Relaxed point defects in Ag2HgSnTeSe3 (Cm)

Each is one defect in a periodic cell, named by the atoms that it adds and removes. Nearby atoms may have rearranged, and its site needn't be the most stable one. Unless it was free, the lattice is the bulk crystal's, which may come from another functional.

One interstitial Sn atom (Ag12Hg6Se18Sn7Te6, charge +2), loosely relaxed in r2SCAN+rVV10:
49
Lattice="8.6284 -4.2669 -6.1837 4.4341 -8.5339 6.2249 -4.4341 -8.5339 -6.2249" pbc="T T T"
Hg 6.179 -12.755 -9.563
Sn 2.008 -12.592 -9.37
Se 4.268 -8.339 -7.985
Te 4.164 -12.798 -7.664
Ag 7.805 -11.099 -6.796
Ag 4.481 -10.371 -6.45
Ag 0.159 -10.851 -6.081
Ag 4.55 -6.521 -6.138
Ag 4.27 -15.026 -5.982
Se 6.585 -19.171 -4.756
Se 1.984 -15.016 -4.76
Se 6.563 -14.917 -4.789
Se -2.119 -10.767 -4.811
Se 2.367 -10.554 -4.82
Sn 8.365 -9.044 -4.824
Se 2.266 -6.529 -4.835
Se -2.161 -6.288 -4.849
Se 6.642 -6.12 -4.686
Se 6.332 -10.858 -4.625
Hg 2.418 -4.257 -3.444
Hg 2.086 -12.736 -3.313
Sn 2.034 -8.531 -3.251
Hg 6.289 -17.038 -3.156
Sn 6.454 -12.972 -3.157
Hg 10.669 -12.842 -3.092
Sn -2.061 -12.609 -3.009
Hg 6.154 -7.749 -2.705
Se -0.105 -8.905 -1.915
Se 4.341 -12.92 -1.766
Te 0.018 -4.47 -1.805
Se 8.763 -8.334 -1.684
Se 4.381 -4.233 -1.651
Te 4.154 -17.115 -1.431
Te 0.084 -12.827 -1.352
Te 8.54 -12.72 -1.356
Te 4.061 -8.684 -1.314
Ag 0.195 -2.226 -0.156
Ag 0.117 -15.253 -0.034
Ag 4.52 -14.8 0.015
Ag 4.653 -11.106 0.008
Ag 8.913 -10.32 -0.024
Ag 4.237 -6.275 -0.009
Ag 0.251 -10.444 0.191
Se 6.714 -10.513 1.421
Se 2.454 -10.698 1.469
Se 2.135 -6.165 1.631
Sn 2.109 -12.783 2.935
Sn 6.445 -8.516 3.036
Se 4.368 -8.664 4.524

One interstitial Sn atom (Ag12Hg6Se18Sn7Te6, charge +3, atomic moments summing to 0.7 μB), relaxed in r2SCAN+rVV10:
49
Lattice="8.6284 -4.2669 -6.1837 4.4341 -8.5339 6.2249 -4.4341 -8.5339 -6.2249" pbc="T T T"
Hg 6.071 -12.743 -9.37
Se 4.213 -8.502 -7.923
Te 4.005 -12.837 -7.553
Ag 4.623 -15.237 -6.397
Ag -0.16 -10.884 -6.435
Ag 4.364 -10.453 -6.239
Ag 4.445 -6.558 -6.247
Se 2.363 -15.21 -4.884
Se 6.684 -15.046 -4.838
Se 1.918 -10.351 -4.777
Se -2.309 -6.325 -4.763
Se 2.248 -6.261 -4.78
Se 6.549 -6.216 -4.761
Se 6.691 -19.304 -4.724
Se -2.127 -10.698 -4.693
Se 6.547 -10.804 -4.607
Sn 6.657 -13.072 -3.258
Sn 4.143 -10.779 -3.285
Hg 6.357 -17.186 -3.153
Sn 10.721 -17.076 -3.172
Hg 1.524 -13.538 -3.179
Sn 10.693 -8.547 -3.228
Sn 1.789 -8.229 -3.25
Hg 1.824 -4.193 -3.095
Sn 6.339 -4.219 -3.147
Hg 6.558 -8.059 -2.927
Se 4.385 -13.104 -1.9
Se -0.204 -8.436 -1.715
Se 4.226 -4.412 -1.732
Se 8.694 -8.787 -1.626
Te 4.198 -16.987 -1.455
Te -0.232 -12.526 -1.469
Te 4.082 -8.449 -1.473
Te 8.687 -12.758 -1.437
Te -0.282 -4.109 -1.361
Ag 0.133 -14.925 -0.244
Ag 4.499 -11.049 -0.181
Ag 0.144 -6.467 -0.068
Ag 0.324 -10.202 0.109
Ag 0.218 -1.768 0.117
Ag 4.549 -6.101 0.214
Ag 4.405 -14.795 0.285
Ag 8.877 -10.583 0.347
Se 2.415 -10.793 1.433
Se 6.544 -10.667 1.421
Se 2.252 -6.349 1.44
Sn 6.492 -8.665 3
Hg 2.19 -8.611 2.977
Se 4.44 -8.49 4.481

One interstitial Sn atom (Ag12Hg6Se18Sn7Te6, charge +1, atomic moments summing to 0.6 μB), loosely relaxed in r2SCAN+rVV10:
49
Lattice="8.6284 -4.2669 -6.1837 4.4341 -8.5339 6.2249 -4.4341 -8.5339 -6.2249" pbc="T T T"
Hg 6.039 -12.799 -9.612
Sn 1.963 -12.639 -9.379
Se 4.23 -8.424 -7.969
Te 4.105 -12.856 -7.634
Ag 7.752 -11.006 -6.779
Ag 4.536 -10.448 -6.421
Ag 4.576 -6.527 -6.252
Ag 0.177 -10.849 -6.117
Ag 4.363 -15.155 -6.026
Se 2.072 -15.013 -4.77
Se 6.606 -14.921 -4.757
Se -2.079 -10.803 -4.781
Se 2.367 -10.533 -4.799
Sn 8.464 -8.952 -4.796
Se 2.325 -6.561 -4.808
Se -2.144 -6.316 -4.813
Se 6.616 -19.192 -4.749
Se 6.607 -6.156 -4.701
Se 6.362 -10.772 -4.548
Hg 2.333 -4.26 -3.468
Hg 2.099 -12.731 -3.328
Hg 6.245 -17.062 -3.176
Sn 10.709 -17.038 -3.247
Hg 10.585 -12.76 -3.178
Sn 1.962 -8.535 -3.197
Sn 6.438 -12.952 -3.13
Hg 5.958 -8.062 -2.954
Sn -1.969 -12.643 -2.933
Se -0.205 -8.836 -1.899
Se 8.761 -8.358 -1.801
Te -0.008 -4.392 -1.776
Se 4.334 -12.935 -1.717
Se 4.33 -4.218 -1.673
Te 4.146 -17.095 -1.417
Te 0.202 -12.809 -1.275
Te 8.536 -12.689 -1.33
Te 3.949 -8.67 -1.227
Ag 0.195 -2.127 -0.104
Ag 0.15 -15.284 -0.045
Ag 4.662 -11.09 0.016
Ag 8.982 -10.247 -0.044
Ag 4.348 -6.239 -0.023
Ag 4.566 -14.807 0.083
Ag 0.269 -10.35 0.16
Se 6.749 -10.499 1.405
Se 2.445 -10.663 1.488
Se 2.238 -6.154 1.626
Sn 6.439 -8.514 3.035
Se 4.345 -8.648 4.478

Se in place of one Ag atom (Ag11Hg6Se19Sn6Te6, charge +1), relaxed in r2SCAN+rVV10:
48
Lattice="8.6284 -4.2669 -6.1837 4.4341 -8.5339 6.2249 -4.4341 -8.5339 -6.2249" pbc="T T T"
Hg 6.125 -12.733 -9.308
Se 4.142 -8.415 -7.852
Te 4.021 -12.796 -7.535
Ag 4.472 -15.204 -6.257
Ag 0.011 -10.763 -6.304
Ag 4.454 -10.392 -6.205
Ag 4.459 -6.486 -6.118
Se 2.221 -15.07 -4.809
Se 2.163 -10.5 -4.842
Se 6.517 -14.948 -4.671
Se 6.547 -10.767 -4.72
Se -2.113 -10.708 -4.671
Se 2.236 -6.47 -4.653
Se 6.583 -6.267 -4.657
Se 6.72 -19.27 -4.582
Se -2.205 -6.231 -4.631
Hg 10.312 -12.795 -3.443
Hg 2.197 -12.75 -3.441
Sn 10.579 -8.578 -3.251
Sn 6.356 -12.84 -3.206
Sn 1.983 -8.553 -3.17
Hg 6.302 -8.527 -3.196
Hg 6.193 -17.19 -3.061
Sn 10.652 -16.99 -3.07
Hg 1.913 -4.272 -3.105
Sn 6.32 -4.23 -3.094
Se 4.282 -12.908 -1.724
Te -0.076 -12.8 -1.681
Se -0.119 -8.688 -1.708
Se 8.62 -8.661 -1.66
Se 4.23 -4.28 -1.637
Te 8.479 -12.738 -1.409
Te 4.152 -8.601 -1.438
Te -0.241 -4.162 -1.375
Te 4.048 -16.914 -1.347
Se 0.514 -15.196 -0.736
Ag 0.051 -6.635 -0.119
Ag 4.569 -10.955 -0.044
Ag 4.513 -6.283 0.004
Ag 0.117 -10.575 0.126
Ag 0.197 -1.795 0.084
Ag 9.052 -10.48 0.223
Ag 4.495 -14.605 0.279
Se 2.227 -6.311 1.348
Se 6.693 -10.689 1.439
Se 2.345 -10.768 1.451
Sn 6.53 -8.613 2.919
Se 4.278 -8.636 4.241

Te in place of one Ag atom (Ag11Hg6Se18Sn6Te7, charge +3), loosely relaxed in r2SCAN+rVV10:
48
Lattice="8.6284 -4.2669 -6.1837 4.4341 -8.5339 6.2249 -4.4341 -8.5339 -6.2249" pbc="T T T"
Hg 6.194 -13.045 -9.309
Se 4.193 -8.572 -7.877
Te 4.057 -12.639 -7.656
Ag 4.387 -14.996 -6.28
Ag 0.086 -10.95 -6.32
Te 8.593 -19.475 -6.068
Ag 4.343 -6.652 -6.114
Ag 4.37 -10.413 -5.976
Se 2.201 -15.022 -4.782
Se 6.494 -14.737 -4.776
Se -2.065 -10.836 -4.76
Se 2.095 -6.537 -4.763
Se 6.565 -6.293 -4.822
Se 6.6 -10.679 -4.735
Se 2.096 -10.641 -4.717
Se -2.156 -6.281 -4.654
Se 6.41 -19.127 -4.616
Hg 10.529 -12.837 -3.341
Hg 1.933 -4.293 -3.277
Hg 2.173 -12.866 -3.224
Sn 6.389 -12.697 -3.181
Sn 1.995 -8.57 -3.189
Sn 10.632 -8.633 -3.221
Hg 6.275 -8.476 -3.223
Sn 6.362 -4.345 -3.187
Sn 10.709 -16.936 -3.097
Hg 6.339 -16.608 -2.948
Se 4.255 -4.325 -1.8
Se 4.336 -12.758 -1.659
Se -0.104 -8.67 -1.733
Se 8.613 -8.452 -1.709
Te -0.165 -4.302 -1.471
Te 4.116 -17.114 -1.425
Te 8.551 -12.878 -1.448
Te -0.13 -12.78 -1.387
Te 4.155 -8.5 -1.45
Ag 8.924 -10.489 -0.169
Ag 0.116 -6.682 -0.082
Ag 4.414 -14.759 -0.022
Ag 4.662 -10.78 -0.006
Ag 4.501 -6.175 0.026
Ag 0.227 -1.98 0.041
Ag 0.176 -10.412 0.177
Se 2.393 -10.779 1.39
Se 6.781 -10.636 1.426
Se 2.255 -6.357 1.395
Sn 6.517 -8.583 2.915
Se 4.353 -8.741 4.306

Te in place of one Ag atom (Ag11Hg6Se18Sn6Te7, charge +1), loosely relaxed in r2SCAN+rVV10:
48
Lattice="8.6284 -4.2669 -6.1837 4.4341 -8.5339 6.2249 -4.4341 -8.5339 -6.2249" pbc="T T T"
Hg 6.139 -12.766 -9.275
Se 4.131 -8.401 -7.835
Te 4.019 -12.775 -7.529
Ag 4.478 -15.189 -6.268
Ag 0.025 -10.751 -6.32
Ag 4.445 -10.377 -6.185
Ag 8.704 -14.86 -6.05
Ag 4.463 -6.485 -6.093
Se 2.23 -15.086 -4.813
Se 2.155 -10.515 -4.827
Se 6.494 -14.92 -4.65
Se -2.108 -10.689 -4.685
Se 6.548 -10.737 -4.713
Se 6.602 -6.22 -4.666
Se 2.244 -6.471 -4.631
Se -2.126 -6.223 -4.551
Se 6.679 -19.184 -4.517
Hg 10.292 -12.779 -3.523
Hg 2.163 -12.779 -3.431
Sn 10.572 -8.564 -3.266
Sn 6.343 -12.805 -3.196
Sn 1.986 -8.563 -3.161
Hg 6.29 -8.477 -3.208
Hg 1.888 -4.256 -3.099
Sn 6.314 -4.198 -3.086
Hg 6.144 -17.119 -2.998
Sn 10.644 -16.95 -3.043
Se 4.267 -12.872 -1.72
Te -0.108 -12.792 -1.67
Se -0.11 -8.697 -1.696
Se 8.613 -8.639 -1.674
Se 4.222 -4.275 -1.634
Te 8.509 -12.762 -1.448
Te 4.158 -8.609 -1.434
Te -0.248 -4.187 -1.353
Te 3.988 -16.895 -1.316
Te 0.53 -15.375 -0.622
Ag 0.046 -6.656 -0.111
Ag 4.589 -10.947 0.004
Ag 4.532 -6.285 -0.011
Ag 9.115 -10.501 0.134
Ag 0.219 -1.789 0.055
Ag 4.537 -14.562 0.262
Se 2.235 -6.286 1.32
Se 2.317 -10.788 1.415
Se 6.767 -10.743 1.394
Sn 6.55 -8.667 2.867
Se 4.259 -8.844 4.059

Te in place of one Hg atom (Ag12Hg5Se18Sn6Te7, charge +2), relaxed in r2SCAN+rVV10:
48
Lattice="8.6284 -4.2669 -6.1837 4.4341 -8.5339 6.2249 -4.4341 -8.5339 -6.2249" pbc="T T T"
Se 4.185 -8.562 -7.89
Te 4.344 -12.772 -7.81
Ag 4.433 -15.069 -6.206
Ag -0.079 -10.844 -6.231
Ag 4.4 -6.609 -6.196
Ag 4.389 -10.478 -6.116
Ag 8.722 -14.7 -6.049
Se 2.198 -15.014 -4.776
Se -2.282 -11.078 -4.801
Se 2.108 -10.643 -4.817
Se 2.178 -6.448 -4.766
Se 6.601 -19.251 -4.737
Se 6.509 -14.872 -4.666
Se 6.514 -10.762 -4.67
Se 6.557 -6.354 -4.749
Te -2.165 -8.604 -3.519
Sn 2.059 -8.554 -3.331
Sn 6.391 -4.271 -3.282
Hg 1.971 -12.853 -3.192
Hg 6.277 -8.533 -3.155
Hg 2.024 -4.229 -3.182
Hg 6.296 -17.096 -3.128
Sn 10.696 -16.899 -3.112
Sn 6.356 -12.818 -3.128
Hg 10.642 -12.833 -3.087
Sn 10.651 -8.778 -3.083
Se -0.1 -8.563 -1.769
Se 4.255 -12.738 -1.699
Se 4.388 -4.272 -1.719
Se 8.575 -8.531 -1.645
Te -0.207 -12.722 -1.477
Te -0.171 -4.336 -1.482
Te 4.133 -17.024 -1.413
Te 8.5 -12.78 -1.365
Te 4.075 -8.496 -1.444
Ag 0.102 -1.976 -0.101
Ag 0.171 -15.047 -0.042
Ag 4.488 -14.68 0.004
Ag 4.525 -10.798 0.019
Ag 8.867 -10.447 0.097
Ag 0.059 -6.645 0.067
Ag 4.479 -6.183 0.05
Se 2.257 -14.592 1.431
Se 2.292 -10.662 1.449
Se 2.243 -6.445 1.441
Se 6.628 -10.575 1.497
Sn 6.446 -8.515 3.028
Se 4.373 -8.491 4.517

Ag in place of one Se atom (Ag13Hg6Se17Sn6Te6, charge +1), loosely relaxed in r2SCAN+rVV10:
48
Lattice="8.6284 -4.2669 -6.1837 4.4341 -8.5339 6.2249 -4.4341 -8.5339 -6.2249" pbc="T T T"
Hg 5.987 -12.389 -9.555
Se 4.231 -8.479 -8.049
Te 4.109 -12.889 -7.636
Ag 4.353 -10.458 -6.391
Ag 4.319 -15.292 -6.227
Ag 4.557 -6.748 -6.139
Ag 0.089 -10.928 -6.011
Ag 8.772 -14.916 -5.843
Ag 8.671 -10.619 -5.595
Se 6.614 -19.251 -4.767
Se 2.137 -15.025 -4.771
Se 6.441 -14.801 -4.781
Se 6.688 -6.306 -4.751
Se 6.332 -10.717 -4.68
Se 2.287 -10.438 -4.747
Se 2.34 -6.597 -4.687
Se -2.209 -10.744 -4.629
Hg 2.112 -12.696 -3.428
Hg 2.07 -4.32 -3.363
Hg 6.252 -17.043 -3.221
Sn 6.344 -12.789 -3.159
Hg 6.094 -8.392 -3.186
Sn 6.404 -4.236 -3.227
Hg 10.625 -12.784 -3.073
Sn 10.635 -8.602 -3.135
Sn 1.601 -8.508 -3.041
Ag -0.571 -9.966 -2.421
Se 4.337 -4.14 -1.762
Se 4.267 -12.884 -1.701
Se 8.536 -8.677 -1.731
Te -0.125 -12.653 -1.579
Te 3.962 -8.513 -1.464
Te -0.059 -4.526 -1.511
Te 4.156 -17.172 -1.428
Te 8.468 -12.887 -1.364
Ag 4.572 -10.817 -0.169
Ag 4.552 -6.175 -0.185
Ag 0.209 -2.122 -0.223
Ag 4.807 -14.863 -0.073
Ag 0.215 -15.013 0.003
Ag 8.847 -10.54 0.098
Se 2.456 -14.703 1.308
Se 2.436 -10.682 1.495
Se 6.588 -10.563 1.464
Se 2.412 -6.357 1.5
Sn 2.186 -12.734 3.014
Sn 6.433 -8.522 3.04
Se 4.372 -8.483 4.576

Ag in place of one Se atom (Ag13Hg6Se17Sn6Te6, charge -1), relaxed in r2SCAN+rVV10:
48
Lattice="8.6284 -4.2669 -6.1837 4.4341 -8.5339 6.2249 -4.4341 -8.5339 -6.2249" pbc="T T T"
Te 4.473 -12.983 -8.229
Se 4.266 -8.573 -7.954
Hg 7.39 -12.253 -7.286
Ag 4.673 -10.833 -6.626
Ag 4.242 -14.889 -6.284
Ag 8.549 -14.654 -6.188
Ag 4.473 -6.65 -6.205
Ag 0.06 -10.882 -5.9
Ag 8.614 -10.414 -5.559
Se 2.479 -10.613 -5.06
Se 2.215 -6.573 -4.881
Se 6.514 -19.235 -4.824
Se 2.044 -15.048 -4.847
Se -2.277 -10.877 -4.758
Se 6.59 -6.318 -4.792
Se 6.366 -14.852 -4.695
Se -2.173 -6.475 -4.605
Se 6.273 -10.619 -4.517
Hg 2.111 -12.704 -3.479
Sn 1.732 -8.677 -3.371
Hg 2.126 -4.451 -3.282
Sn 6.479 -4.224 -3.252
Sn 10.677 -8.63 -3.177
Hg 6.34 -17.117 -3.133
Hg 10.663 -12.911 -3.148
Sn 6.307 -12.8 -3.143
Hg 6.264 -8.259 -2.983
Ag -0.598 -9.976 -2.901
Se 4.367 -4.066 -1.8
Se 4.221 -12.891 -1.687
Te -0.086 -12.666 -1.608
Se 8.644 -8.563 -1.637
Te -0.138 -4.403 -1.577
Te 3.948 -8.503 -1.533
Te 4.122 -17.15 -1.448
Te 8.491 -12.825 -1.428
Ag 4.413 -6.119 -0.249
Ag 0.1 -2.006 -0.239
Ag 4.4 -10.812 -0.129
Ag 0.217 -14.978 0.054
Ag 4.376 -14.837 0.096
Ag 8.695 -10.514 0.115
Se 2.17 -10.748 1.376
Se 6.449 -10.636 1.478
Se 2.35 -6.412 1.484
Sn 2.087 -12.856 2.883
Sn 6.421 -8.543 2.98
Se 4.359 -8.403 4.523

Ag in place of one Se atom (Ag13Hg6Se17Sn6Te6, charge -3), relaxed in r2SCAN+rVV10:
48
Lattice="8.6284 -4.2669 -6.1837 4.4341 -8.5339 6.2249 -4.4341 -8.5339 -6.2249" pbc="T T T"
Te 4.333 -12.877 -8.065
Se 4.356 -8.541 -8.02
Ag 4.272 -10.67 -6.49
Ag 4.009 -14.955 -6.344
Ag -0.295 -10.877 -6.169
Ag 4.444 -6.642 -6.224
Ag 8.348 -10.781 -6.061
Ag 8.308 -14.748 -6.027
Se 2.097 -10.588 -5.01
Se 2.118 -6.524 -5.026
Se 6.498 -19.309 -4.852
Se 6.627 -6.242 -4.915
Se 1.865 -14.96 -4.828
Se 6.118 -14.894 -4.666
Se 6.188 -10.729 -4.637
Se -2.163 -6.944 -4.471
Se -2.116 -10.221 -4.429
Sn -2.176 -12.59 -3.387
Hg 2.009 -4.437 -3.37
Hg 2.035 -12.606 -3.307
Sn 1.688 -8.543 -3.345
Sn 6.252 -12.819 -3.16
Hg 6.781 -8.343 -3.215
Sn 6.398 -4.264 -3.216
Hg 6.5 -17.217 -3.127
Hg 10.789 -12.787 -3.149
Te 4.249 -8.459 -1.964
Se 4.221 -4.235 -1.805
Se 8.874 -8.572 -1.661
Hg -1.167 -8.503 -1.693
Te 4.136 -17.106 -1.631
Se 4.202 -12.813 -1.624
Te 8.488 -12.809 -1.513
Te -0.131 -4.321 -1.538
Te -0.066 -12.729 -1.443
Ag 1.672 -8.532 -0.391
Ag 4.144 -10.558 -0.199
Ag 4.127 -6.348 -0.172
Ag 0.458 -2.065 0.028
Ag 0.294 -15.06 0.076
Ag 4.148 -14.847 0.075
Ag 8.649 -10.545 0.128
Se 2.027 -10.663 1.391
Se 6.325 -10.58 1.358
Se 2.032 -6.332 1.431
Sn 2.201 -13.052 2.703
Sn 6.393 -8.517 2.892
Se 4.434 -8.546 4.541

Ag in place of one Se atom (Ag13Hg6Se17Sn6Te6, charge -2, atomic moments summing to 0.7 μB), loosely relaxed in r2SCAN+rVV10:
48
Lattice="8.6284 -4.2669 -6.1837 4.4341 -8.5339 6.2249 -4.4341 -8.5339 -6.2249" pbc="T T T"
Te 4.463 -12.878 -8.066
Se 4.295 -8.492 -7.963
Ag 4.284 -10.674 -6.51
Ag 3.989 -14.879 -6.287
Ag -0.326 -10.952 -6.206
Ag 4.459 -6.545 -6.217
Ag 8.407 -11.01 -5.956
Ag 8.383 -14.568 -5.93
Se 2.078 -10.631 -5.106
Se 2.107 -6.493 -5.083
Se 6.639 -6.243 -4.897
Se 6.508 -19.299 -4.821
Se 1.818 -14.98 -4.841
Se 6.143 -14.87 -4.671
Se 6.201 -10.707 -4.661
Se -2.186 -10.467 -4.466
Se -2.206 -6.673 -4.493
Sn 1.584 -8.563 -3.5
Hg 1.978 -12.623 -3.375
Hg 2.043 -4.454 -3.371
Hg 6.819 -8.372 -3.3
Sn 6.229 -12.798 -3.156
Sn -2.221 -12.677 -3.22
Sn 6.48 -4.264 -3.188
Hg 6.424 -17.189 -3.135
Hg 10.77 -12.781 -3.119
Te 4.155 -8.534 -2.079
Hg -1.046 -8.523 -1.789
Se 4.277 -4.296 -1.829
Se 4.153 -12.788 -1.678
Te 4.097 -17.111 -1.567
Se 8.791 -8.561 -1.58
Te 8.472 -12.755 -1.516
Te -0.076 -4.479 -1.48
Te -0.051 -12.601 -1.403
Ag 1.829 -8.535 -0.483
Ag 4.132 -6.47 -0.262
Ag 4.184 -10.546 -0.221
Ag 0.405 -2.12 -0.078
Ag 0.246 -14.981 0.02
Ag 4.144 -14.787 0.036
Ag 8.634 -10.546 0.214
Se 2.101 -10.727 1.45
Se 6.302 -10.589 1.398
Se 2.099 -6.282 1.468
Sn 2.187 -12.948 2.907
Sn 6.382 -8.513 2.92
Se 4.412 -8.527 4.569

Ag in place of one Te atom (Ag13Hg6Se18Sn6Te5, charge +1), loosely relaxed in r2SCAN+rVV10:
48
Lattice="8.6284 -4.2669 -6.1837 4.4341 -8.5339 6.2249 -4.4341 -8.5339 -6.2249" pbc="T T T"
Sn 2.142 -12.807 -9.126
Se 4.15 -8.789 -7.94
Ag 2.867 -12.761 -6.512
Ag -0.037 -10.825 -6.406
Ag 4.356 -6.752 -6.351
Ag 8.557 -19.496 -6.138
Ag 8.588 -6.158 -6.116
Ag 4.377 -15.249 -5.912
Ag 4.4 -10.319 -5.876
Se 2.042 -14.946 -4.824
Se -2.234 -10.782 -4.838
Se 2.051 -10.632 -4.783
Se 2.23 -6.479 -4.764
Se -2.284 -6.271 -4.83
Se 6.404 -19.402 -4.687
Se 6.572 -14.833 -4.718
Se 6.603 -10.74 -4.692
Se 6.394 -6.202 -4.705
Hg -1.697 -8.521 -3.622
Hg 6.292 -17.166 -3.297
Hg 1.926 -4.212 -3.253
Sn 6.39 -12.792 -3.162
Sn 2.161 -8.51 -3.211
Sn 10.753 -8.52 -3.153
Hg 6.383 -8.395 -3.246
Sn 10.699 -17.086 -3.112
Hg 2.011 -12.812 -3.097
Hg 10.687 -12.772 -3.14
Se 4.189 -4.266 -1.813
Se 4.306 -12.79 -1.694
Se 0.082 -8.571 -1.687
Se 8.662 -8.321 -1.699
Te 4.187 -16.948 -1.495
Te -0.193 -4.219 -1.47
Te -0.186 -12.86 -1.433
Te 8.529 -12.833 -1.396
Te 4.266 -8.652 -1.442
Ag 4.333 -6.224 -0.154
Ag 8.829 -10.394 -0.147
Ag 0.138 -6.548 -0.052
Ag 0.143 -10.555 0.001
Ag 4.473 -14.693 0.116
Ag 4.456 -10.937 0.154
Se 6.675 -10.54 1.423
Se 2.228 -10.775 1.526
Se 2.233 -6.304 1.484
Sn 6.471 -8.528 2.992
Se 4.388 -8.554 4.454

Ag in place of one Te atom (Ag13Hg6Se18Sn6Te5, charge -1), loosely relaxed in r2SCAN+rVV10:
48
Lattice="8.6284 -4.2669 -6.1837 4.4341 -8.5339 6.2249 -4.4341 -8.5339 -6.2249" pbc="T T T"
Sn 2.004 -12.698 -9.232
Hg 5.772 -13.14 -8.259
Se 4.154 -8.718 -7.994
Ag 3.514 -12.16 -7.045
Ag 4.556 -14.822 -6.318
Ag -0.156 -10.901 -6.34
Ag 4.45 -6.797 -6.211
Ag 4.645 -9.955 -5.772
Se 2.177 -10.678 -4.972
Se 6.46 -19.33 -4.859
Se 2.245 -15.008 -4.944
Se 2.156 -6.543 -4.868
Se 6.556 -6.169 -4.758
Se 6.643 -14.85 -4.73
Se 6.789 -10.721 -4.647
Se -2.122 -10.625 -4.579
Se -2.199 -6.56 -4.519
Hg 6.25 -17.17 -3.361
Hg 2.007 -12.839 -3.296
Sn 2.098 -8.587 -3.305
Hg 1.871 -4.341 -3.252
Sn 10.709 -17.177 -3.232
Hg 10.749 -12.861 -3.166
Sn 6.43 -12.814 -3.185
Hg 6.445 -8.334 -3.22
Se -0.009 -8.601 -1.925
Se 4.308 -12.873 -1.766
Se 4.117 -4.327 -1.822
Se 8.736 -8.367 -1.696
Te 4.168 -17.038 -1.547
Te -0.113 -12.898 -1.524
Te 4.247 -8.601 -1.544
Te -0.25 -4.186 -1.463
Te 8.573 -12.909 -1.423
Ag 0.171 -10.493 -0.151
Ag 8.791 -10.469 -0.177
Ag 0.213 -6.647 -0.242
Ag 4.439 -6.228 -0.061
Ag 4.444 -10.923 -0.023
Ag 0.214 -15.173 0.111
Ag 4.279 -14.777 0.094
Ag 0.263 -1.865 0.066
Se 2.237 -10.814 1.445
Se 6.622 -10.624 1.389
Se 2.239 -6.38 1.432
Sn 6.489 -8.539 2.88
Sn 2.156 -4.267 2.922
Se 4.459 -8.507 4.437

Ag in place of one Te atom (Ag13Hg6Se18Sn6Te5, charge -3), relaxed in r2SCAN+rVV10:
48
Lattice="8.6284 -4.2669 -6.1837 4.4341 -8.5339 6.2249 -4.4341 -8.5339 -6.2249" pbc="T T T"
Hg 5.688 -12.596 -8.093
Se 4.112 -8.661 -7.969
Ag 3.154 -12.637 -6.895
Ag 4.837 -14.898 -6.407
Ag 0.03 -11.081 -6.198
Ag 4.715 -10.397 -6.167
Ag 4.357 -6.678 -6.238
Se 2.444 -14.489 -5.195
Se 6.437 -19.278 -4.863
Se 2.313 -10.684 -4.873
Se 2.074 -6.544 -4.882
Se 6.497 -6.259 -4.799
Se 6.686 -14.92 -4.606
Se 6.739 -10.735 -4.621
Se -2.028 -10.649 -4.531
Se -2.236 -6.529 -4.52
Sn 2.051 -8.58 -3.337
Hg 1.721 -4.376 -3.304
Hg 6.059 -17.269 -3.178
Sn 10.658 -17.156 -3.212
Hg 1.963 -12.851 -3.191
Sn 6.391 -12.83 -3.152
Hg 6.303 -8.364 -3.211
Sn 6.421 -4.194 -3.092
Hg 10.85 -12.876 -2.999
Se 4.054 -4.201 -1.981
Se -0.059 -8.582 -1.905
Se 4.299 -12.853 -1.688
Se 8.709 -8.372 -1.717
Te 3.919 -17.216 -1.488
Te 4.144 -8.411 -1.466
Te -0.132 -12.853 -1.42
Te 8.549 -12.8 -1.424
Te -0.317 -4.288 -1.413
Ag 4.464 -10.761 -0.103
Ag 0.209 -10.388 -0.073
Ag 0.285 -6.722 -0.121
Ag 4.515 -5.93 -0.08
Ag 4.214 -14.914 -0.009
Ag 8.662 -10.385 -0.012
Ag 0.182 -15.206 0.081
Ag 0.296 -2.055 0.244
Se 2.266 -10.793 1.489
Se 6.505 -10.699 1.485
Se 2.341 -6.379 1.496
Sn 6.253 -8.366 2.745
Sn 2.175 -4.266 2.972
Se 4.401 -8.704 4.673

Ag in place of one Sn atom (Ag13Hg6Se18Sn5Te6, charge -3), relaxed in r2SCAN+rVV10:
48
Lattice="8.6284 -4.2669 -6.1837 4.4341 -8.5339 6.2249 -4.4341 -8.5339 -6.2249" pbc="T T T"
Hg 6.465 -12.851 -9.111
Se 4.214 -8.551 -7.878
Te 4.047 -12.788 -7.718
Ag 4.383 -15.101 -6.208
Ag 0.029 -10.914 -6.194
Ag 4.414 -6.559 -6.169
Ag 4.432 -10.527 -6.128
Se 2.172 -10.596 -4.866
Se 2.186 -6.498 -4.85
Se 6.509 -19.267 -4.709
Se 2.19 -15.01 -4.715
Se 6.515 -14.872 -4.702
Se -2.164 -10.73 -4.71
Se 6.574 -10.699 -4.687
Se -2.203 -6.366 -4.687
Se 6.553 -6.363 -4.717
Hg 1.964 -4.436 -3.372
Hg 10.685 -12.764 -3.277
Hg 2.006 -12.627 -3.338
Ag 1.978 -8.559 -3.286
Sn 10.718 -17.08 -3.155
Sn 6.341 -12.776 -3.2
Sn 10.765 -8.531 -3.158
Sn 6.323 -4.296 -3.21
Hg 6.3 -17.055 -3.099
Hg 6.178 -8.541 -3.004
Se 4.237 -4.264 -1.762
Se 4.27 -12.816 -1.728
Se 8.663 -8.525 -1.719
Se 0.014 -8.531 -1.603
Te -0.112 -12.851 -1.486
Te 8.549 -12.801 -1.504
Te -0.147 -4.209 -1.503
Te 4.109 -17.06 -1.393
Te 4.013 -8.533 -1.418
Ag 4.554 -6.244 -0.07
Ag 0.121 -15.16 0.037
Ag 4.501 -10.827 -0.041
Ag 0.099 -10.52 -0.007
Ag 8.81 -10.476 0.019
Ag 0.127 -6.535 -0.017
Ag 0.15 -1.909 0.032
Ag 4.449 -14.694 0.099
Se 2.308 -6.264 1.416
Se 2.271 -10.782 1.454
Se 6.606 -10.583 1.499
Sn 6.459 -8.531 3.008
Se 4.358 -8.534 4.466
